Relaxed structures: RbAgF2

Films of RbAgF2 with (10-10) faces were cut to different thicknesses. Each has the bulk's composition, and bare surfaces. Indices refer to the conventional cell of the ordered crystal (R-3m). The in-plane lattice was held at the bulk's, and all atoms relaxed.

The (10-10) surface of RbAgF2 (R-3m), 3.5 Å film, relaxed in PBEsol:
12
Lattice="4.0964 0 0 0 20.5473 0 0 0 15.3651" pbc="T T F"
F 2.048 18.727 5.022
Rb 2.048 0.608 5.399
Ag 2.048 16.9 5.847
F 0 1.998 6.26
F 2.048 15.088 6.721
Ag 0 3.425 7.683
Rb 0 13.698 7.683
F 2.048 12.309 8.644
F 0 4.851 9.105
Ag 2.048 10.496 9.518
Rb 2.048 6.241 9.966
F 2.048 8.669 10.343

The (10-10) surface of RbAgF2 (R-3m), 4.7 Å film, relaxed in PBEsol:
16
Lattice="4.0964 0 0 0 20.5473 0 0 0 16.5476" pbc="T T F"
F 0 8.229 6.215
Rb 2.048 9.743 6.447
F 2.048 18.039 6.692
Rb 2.048 20.503 6.998
Ag 0 6.43 7.215
Ag 2.048 16.228 7.648
F 0 4.457 7.659
F 2.048 14.163 8.065
F 0 20.083 8.482
F 2.048 9.241 8.889
Ag 0 18.018 8.9
Ag 2.048 7.268 9.332
Rb 0 13.743 9.55
F 0 16.207 9.856
Rb 0 3.955 10.1
F 2.048 5.469 10.333

The (10-10) surface of RbAgF2 (R-3m), 5.9 Å film, relaxed in PBEsol:
20
Lattice="4.0964 0 0 0 20.5473 0 0 0 17.7301" pbc="T T F"
F 2.048 14.801 5.702
Ag 2.048 16.736 6.103
F 2.048 18.69 6.721
Rb 0 13.598 7.186
Rb 2.048 3.683 7.504
Ag 0 17.615 7.659
F 2.048 12.087 7.995
F 0 1.805 8.099
F 0 4.769 8.785
Rb 2.048 0 8.865
Ag 2.048 10.274 8.865
F 0 15.778 8.945
F 0 18.742 9.631
F 2.048 8.461 9.735
Ag 0 2.932 10.071
Rb 2.048 16.864 10.226
Rb 0 6.949 10.544
F 2.048 1.857 11.009
Ag 2.048 3.811 11.628
F 2.048 5.746 12.028

The (10-10) surface of RbAgF2 (R-3m), 7.1 Å film, relaxed in PBEsol:
24
Lattice="4.0964 0 0 0 20.5473 0 0 0 18.9127" pbc="T T F"
F 2.048 13.801 6.437
F 2.048 17.815 6.387
Ag 2.048 15.804 6.467
Rb 2.048 20.197 7.391
F 0 5.323 7.828
Rb 0 12.891 7.934
Ag 0 16.906 8.063
Rb 2.048 6.841 8.182
F 0 1.337 8.374
Ag 0 3.365 8.387
F 0 19.005 8.679
F 0 15.184 9.327
F 2.048 12.213 9.586
F 2.048 8.392 10.234
Ag 2.048 3.484 10.526
F 2.048 5.512 10.539
Rb 0 0.008 10.731
Ag 2.048 10.491 10.85
Rb 2.048 14.505 10.979
F 2.048 1.526 11.084
Rb 0 7.199 11.522
Ag 0 11.593 12.446
F 0 9.582 12.526
F 0 13.596 12.476
